Relaxed structures from a DFT study of the intrinsic stacking fault on (111) in a random fcc Au0.917In0.083 alloy

They can include metastable forms and reference structures, such as a clean host or a free molecule. Learned potentials proposed many of the starting structures, and made any amorphous part.

The alloy (Au66In6), relaxed in r2SCAN:
72
Lattice="8.7952 -5.0779 0 0 10.1558 0 -1.4659 0.8463 14.4105" pbc="T T T"
In 7.33 4.336 1.062
Au 5.823 -3.34 1.214
Au 1.481 -0.803 1.195
Au 4.392 -0.815 1.208
Au 7.319 -0.819 1.213
Au 0.031 1.743 1.213
Au 2.952 1.721 1.22
Au 5.872 1.729 1.195
Au 1.463 4.263 1.227
Au 4.374 4.271 1.194
Au -0.013 6.814 1.202
Au 2.906 6.799 1.212
Au 7.331 -2.553 3.601
Au 2.933 -0.006 3.603
Au 5.86 -0.005 3.635
Au 1.468 2.537 3.624
Au 4.388 2.543 3.592
In 7.324 2.524 3.589
Au -0.013 5.073 3.632
Au 2.925 5.079 3.614
Au 5.873 5.065 3.577
Au 1.47 7.611 3.599
Au 4.388 7.615 3.613
Au -0.009 10.141 3.586
Au 5.846 -1.754 5.999
Au 1.456 0.813 5.98
Au 4.379 0.819 6.006
Au 0.011 3.327 6.012
Au 5.878 3.332 5.995
Au 2.945 3.356 5.997
Au 1.475 5.887 6.015
Au 4.402 5.875 5.979
Au 7.323 5.886 6.001
Au -0.014 8.417 5.999
Au 2.914 8.433 5.991
In 7.34 0.727 6.116
In 4.38 -0.87 8.404
Au 0.01 1.648 8.383
Au 2.927 1.676 8.396
Au 5.841 1.694 8.421
Au 1.473 4.203 8.397
Au 4.394 4.222 8.388
Au 7.324 4.217 8.403
Au 2.94 6.75 8.382
Au 5.86 6.734 8.39
Au 0.007 6.765 8.432
Au 1.464 9.291 8.386
Au 7.328 -0.907 8.45
Au 7.34 -2.553 10.807
Au 4.409 -2.534 10.789
Au 0.017 -0.006 10.775
Au 2.928 0.015 10.799
Au 5.865 0.02 10.818
Au 1.465 2.54 10.788
Au 7.336 2.549 10.805
Au 4.385 2.561 10.801
In 0.019 5.095 10.827
Au 2.93 5.081 10.775
Au 5.868 5.068 10.776
Au 1.479 7.634 10.805
Au 7.367 -4.205 13.156
Au 2.929 -1.658 13.205
In 5.858 -1.661 13.233
Au 1.488 0.879 13.198
Au 4.401 0.878 13.2
Au 7.337 0.879 13.228
Au 0.022 3.403 13.218
Au 2.933 3.41 13.201
Au 5.871 3.402 13.177
Au 4.367 5.949 13.153
Au 1.461 5.963 13.208
Au 0.013 8.503 13.205

The alloy (Au66In6), relaxed in r2SCAN:
72
Lattice="8.7952 -5.0779 0 0 10.1558 0 0 -1.6926 14.4119" pbc="T T T"
Au 7.33 -4.211 1.212
Au 2.95 -1.665 1.191
Au 5.858 -1.658 1.195
Au 1.47 0.862 1.209
Au 4.37 0.875 1.18
Au 7.289 0.899 1.156
Au 0.011 3.404 1.192
Au 2.936 3.412 1.185
Au 5.84 3.412 1.189
Au 1.5 5.962 1.152
Au 4.42 5.953 1.194
In 0.001 8.484 1.184
In 8.792 0.077 3.493
Au 4.427 -2.533 3.604
Au 7.348 -2.511 3.623
Au 0.009 -0.006 3.603
Au 2.943 0.01 3.616
Au 5.846 0.028 3.581
Au 4.369 2.549 3.603
Au 1.449 2.561 3.623
Au 7.298 2.57 3.611
Au 2.942 5.088 3.58
Au 5.858 5.089 3.612
Au 1.503 7.641 3.603
Au 7.313 -4.276 5.999
Au 2.934 -1.715 6.005
Au 5.856 -1.708 6.001
Au 1.482 0.801 6.009
Au 4.413 0.834 6.007
Au 7.351 0.798 5.977
Au 5.858 3.35 6.007
Au 2.937 3.358 6.01
Au 1.45 5.878 5.973
Au 4.376 5.908 5.999
Au 0.001 8.433 6.011
In 0.011 3.299 6.079
In 5.847 -3.409 8.405
Au 1.473 -0.886 8.392
Au 4.396 -0.862 8.396
Au 7.313 -0.846 8.413
Au 0.002 1.643 8.429
Au 2.942 1.665 8.406
Au 5.865 1.676 8.396
Au 8.793 1.674 8.398
Au 1.467 4.222 8.417
Au 4.399 4.213 8.387
Au 7.33 4.205 8.394
Au 2.919 6.749 8.399
Au 4.385 -2.537 10.797
Au 7.326 -2.531 10.808
Au 0.01 -0.017 10.815
Au 2.926 -0.008 10.798
Au 5.846 0.007 10.804
Au 8.794 -0.002 10.811
In 1.482 2.543 10.806
Au 4.408 2.535 10.795
Au 7.332 2.525 10.775
Au 2.94 5.074 10.805
Au 5.871 5.067 10.802
Au 1.464 7.608 10.788
In 7.311 -4.221 13.222
Au 2.929 -1.678 13.192
Au 5.851 -1.678 13.188
Au 1.479 0.852 13.21
Au 4.4 0.852 13.195
Au 7.326 0.87 13.175
Au 0.005 3.391 13.207
Au 2.951 3.396 13.197
Au 5.862 3.389 13.193
Au 8.793 3.397 13.19
Au 4.391 5.938 13.195
Au 1.471 5.958 13.185

The alloy (Au66In6), relaxed in r2SCAN:
72
Lattice="8.7952 -5.0779 0 0 10.1558 0 1.4659 0.8463 14.4201" pbc="T T T"
In 8.772 3.48 1.051
Au 5.842 -1.658 1.192
Au 8.788 -1.654 1.204
Au 1.462 0.884 1.185
Au 4.374 0.864 1.171
Au 7.305 0.903 1.177
Au 2.916 3.416 1.199
Au 5.832 3.41 1.169
Au 4.373 5.944 1.202
Au 1.442 5.967 1.206
Au 7.303 5.97 1.188
Au 2.916 8.482 1.164
Au 1.423 9.281 3.545
Au 8.784 -3.38 3.59
Au 4.349 -0.862 3.575
Au 7.281 -0.881 3.585
In 8.713 1.634 3.58
Au 2.898 1.684 3.579
Au 5.791 1.67 3.587
Au 1.47 4.238 3.634
Au 4.396 4.223 3.584
Au 7.318 4.213 3.558
Au 2.908 6.755 3.618
Au 5.853 6.76 3.589
Au 5.876 -1.714 5.995
Au 8.818 -1.729 6.005
Au 1.478 0.804 5.981
Au 4.404 0.812 5.993
Au 7.351 0.825 5.992
Au 2.973 3.321 6.007
Au 8.83 3.337 5.968
Au 5.891 3.357 5.998
Au 4.468 5.891 6.001
Au 7.365 5.885 5.982
Au 2.962 8.445 6.003
In 1.585 5.867 6.1
Au 8.814 -3.413 8.395
Au 4.413 -0.86 8.408
In 7.329 -0.872 8.406
Au 2.948 1.657 8.396
Au 5.869 1.679 8.4
Au 8.794 1.696 8.39
Au 1.481 4.197 8.429
Au 4.423 4.208 8.407
Au 7.343 4.215 8.389
Au 5.898 6.747 8.4
Au 2.975 6.771 8.441
Au 1.478 9.3 8.388
Au 7.348 -2.54 10.813
Au 2.938 -0.003 10.781
Au 5.852 0.012 10.804
Au 8.791 0.033 10.813
Au 4.394 2.548 10.805
Au 7.311 2.549 10.796
Au 1.482 2.551 10.801
In 2.963 5.101 10.823
Au 5.881 5.077 10.806
Au 8.798 5.067 10.764
Au 1.464 7.627 10.786
Au 4.425 7.623 10.823
Au 1.456 0.89 13.138
Au 5.859 -1.668 13.218
In 8.777 -1.652 13.226
Au 4.384 0.875 13.192
Au 7.307 0.871 13.203
Au 2.935 3.421 13.228
Au 5.856 3.401 13.211
Au 8.773 3.399 13.155
Au 4.408 5.948 13.231
Au 7.322 5.938 13.2
Au 1.469 5.953 13.214
Au 2.931 8.484 13.172

The alloy (Au66In6), relaxed in r2SCAN:
72
Lattice="8.7952 -5.0779 0 0 10.1558 0 -1.4659 0.8463 14.4123" pbc="T T T"
In 0.004 8.565 1.045
Au 7.322 -4.18 1.194
Au 2.949 -1.671 1.164
Au 5.867 -1.65 1.213
Au 1.484 0.89 1.197
Au 4.405 0.866 1.182
Au 7.336 0.908 1.196
Au 0.009 3.425 1.205
Au 2.933 3.418 1.204
Au 5.854 3.414 1.169
Au 4.391 5.95 1.197
Au 1.462 5.969 1.191
Au 1.459 9.293 3.544
Au 5.872 -3.386 3.581
Au 4.391 -0.849 3.582
Au 7.344 -0.844 3.614
Au 0.001 1.695 3.594
Au 2.935 1.69 3.567
Au 5.845 1.681 3.586
Au 1.471 4.242 3.623
Au 4.409 4.229 3.571
Au 7.337 4.215 3.55
In 0.003 6.755 3.591
Au 2.951 6.767 3.586
Au 7.312 -2.604 5.996
Au 2.92 -0.033 5.966
Au 5.856 -0.043 5.991
Au 1.49 2.478 5.977
Au 4.406 2.505 5.971
Au 7.346 2.496 5.973
Au 2.961 5.028 6
Au 5.866 5.031 5.969
Au 1.463 7.57 5.979
Au 4.395 7.574 5.975
Au -0.001 10.119 5.968
In 0.011 4.954 6.127
In 4.361 -0.87 8.375
Au 7.295 -0.871 8.437
Au -0.002 1.671 8.386
Au 2.925 1.667 8.403
Au 5.849 1.69 8.381
Au 1.5 4.192 8.441
Au 4.408 4.201 8.408
Au 7.322 4.229 8.375
Au 2.933 6.742 8.395
Au 5.846 6.737 8.395
Au -0.01 6.781 8.401
Au 1.442 9.305 8.39
Au 4.401 -2.54 10.801
Au 7.33 -2.524 10.792
Au -0.005 0.004 10.783
Au 2.91 0.001 10.798
Au 5.841 0.023 10.808
Au 1.455 2.539 10.829
Au 4.378 2.536 10.799
Au 7.326 2.551 10.783
In 0.018 5.11 10.798
Au 2.948 5.074 10.826
Au 5.867 5.069 10.783
Au 1.476 7.62 10.797
Au 7.335 -4.173 13.14
Au 2.934 -1.673 13.2
In 5.85 -1.652 13.229
Au 1.465 0.873 13.199
Au 4.386 0.865 13.203
Au 7.332 0.873 13.201
Au 0.006 3.427 13.219
Au 2.935 3.398 13.217
Au 5.853 3.394 13.157
Au 1.476 5.948 13.218
Au 4.396 5.945 13.2
Au 0.014 8.487 13.165

The alloy (Au66In6), relaxed in r2SCAN:
72
Lattice="8.7952 -5.0779 0 0 10.1558 0 0 -1.6926 14.4199" pbc="T T T"
In 0.001 8.57 1.049
Au 7.317 -4.181 1.196
Au 2.942 -1.666 1.172
Au 5.863 -1.654 1.197
Au 1.49 0.884 1.189
Au 4.402 0.868 1.187
Au 7.329 0.902 1.195
Au 0.003 3.419 1.19
Au 2.93 3.415 1.198
Au 5.847 3.42 1.164
Au 4.389 5.943 1.196
Au 1.454 5.962 1.182
Au 5.873 -3.381 3.584
Au 1.461 -0.864 3.564
Au 4.397 -0.844 3.582
Au 7.335 -0.838 3.612
Au 0.006 1.693 3.58
Au 2.928 1.696 3.577
Au 5.838 1.696 3.58
Au 1.467 4.241 3.615
Au 4.4 4.235 3.578
Au 7.333 4.213 3.558
In 0 6.763 3.581
Au 2.953 6.774 3.57
Au 4.391 -2.557 5.971
Au 7.318 -2.586 5.987
Au 0 -0.031 5.965
Au 2.928 -0.025 5.959
Au 5.852 -0.025 5.988
Au 1.487 2.489 5.979
Au 4.404 2.525 5.969
Au 7.339 2.495 5.978
Au 5.869 5.047 5.96
Au 2.954 5.054 5.985
Au 1.462 7.571 5.975
In 0.017 4.972 6.112
Au 7.325 -4.263 8.369
Au 2.921 -1.709 8.375
In 5.838 -1.707 8.403
Au 1.476 0.809 8.365
Au 4.393 0.846 8.372
Au 7.309 0.851 8.411
Au 0.003 3.325 8.434
Au 2.946 3.369 8.389
Au 5.858 3.385 8.371
Au 8.791 3.37 8.381
Au 1.475 5.918 8.411
Au 4.398 5.911 8.375
Au 4.374 -2.553 10.798
Au 7.313 -2.534 10.81
Au 0.012 0.008 10.77
Au 2.928 -0.011 10.802
Au 5.841 -0.005 10.801
In 1.501 2.537 10.799
Au 4.422 2.533 10.804
Au 7.332 2.537 10.788
Au 0 5.078 10.796
Au 2.95 5.067 10.799
Au 5.868 5.073 10.795
Au 1.461 7.609 10.797
In 7.31 -4.209 13.212
Au 2.935 -1.673 13.202
Au 5.848 -1.678 13.212
Au 8.793 -1.675 13.196
Au 1.476 0.877 13.215
Au 4.395 0.855 13.216
Au 7.314 0.853 13.177
Au 2.94 3.398 13.217
Au 5.856 3.403 13.201
Au 8.794 3.442 13.153
Au 1.477 5.939 13.177
Au 4.389 5.935 13.216

The alloy (Au66In6), relaxed in r2SCAN:
72
Lattice="8.7952 -5.0779 0 0 10.1558 0 1.4659 0.8463 14.4278" pbc="T T T"
In 8.782 3.482 1.036
Au 5.834 -1.659 1.234
Au 8.794 -1.661 1.198
Au 1.473 0.897 1.179
Au 4.384 0.867 1.188
Au 7.33 0.887 1.173
Au 2.921 3.411 1.183
Au 5.839 3.4 1.176
Au 4.377 5.937 1.191
Au 1.445 5.954 1.156
Au 7.302 5.952 1.234
Au 2.923 8.49 1.17
Au 1.447 9.296 3.548
Au 8.797 -3.39 3.592
Au 4.38 -0.846 3.592
Au 7.334 -0.847 3.614
Au 2.923 1.692 3.575
Au 5.844 1.68 3.57
In 8.796 1.676 3.562
Au 1.469 4.234 3.599
Au 4.4 4.226 3.574
Au 7.335 4.204 3.576
Au 2.942 6.764 3.563
Au 5.858 6.767 3.605
Au 7.314 -2.598 5.998
Au 2.922 -0.019 5.962
Au 5.856 -0.034 5.987
Au 1.487 2.485 5.979
Au 4.419 2.509 5.958
Au 7.354 2.479 5.984
Au 2.96 5.048 5.975
Au 5.873 5.029 5.966
Au 8.797 5.045 5.979
Au 1.461 7.581 5.961
Au 4.385 7.592 5.974
In 8.819 -0.121 6.089
Au 2.969 3.36 8.347
In 5.85 -1.716 8.411
Au 8.797 -1.749 8.426
Au 1.475 0.822 8.372
Au 4.415 0.839 8.366
Au 7.327 0.836 8.41
Au 5.88 3.372 8.367
Au 8.8 3.386 8.381
Au 1.489 5.946 8.375
Au 4.415 5.909 8.369
Au 7.332 5.893 8.384
Au 2.935 8.472 8.363
In 1.552 4.274 10.71
Au 8.808 -3.358 10.826
Au 4.409 -0.81 10.785
Au 7.37 -0.832 10.85
Au 2.954 1.705 10.757
Au 5.877 1.71 10.798
Au 8.805 1.707 10.78
Au 4.445 4.24 10.777
Au 7.341 4.239 10.778
Au 2.961 6.815 10.779
Au 5.875 6.777 10.796
Au 1.464 9.328 10.767
Au 5.821 -1.682 13.213
Au 1.465 0.895 13.157
Au 4.384 0.882 13.2
Au 7.292 0.864 13.225
Au 2.908 3.425 13.178
Au 5.846 3.398 13.21
Au 8.775 3.381 13.166
Au 1.44 5.909 13.159
Au 4.391 5.933 13.209
Au 7.308 5.914 13.211
Au 2.926 8.472 13.165
In 8.72 -1.69 13.323
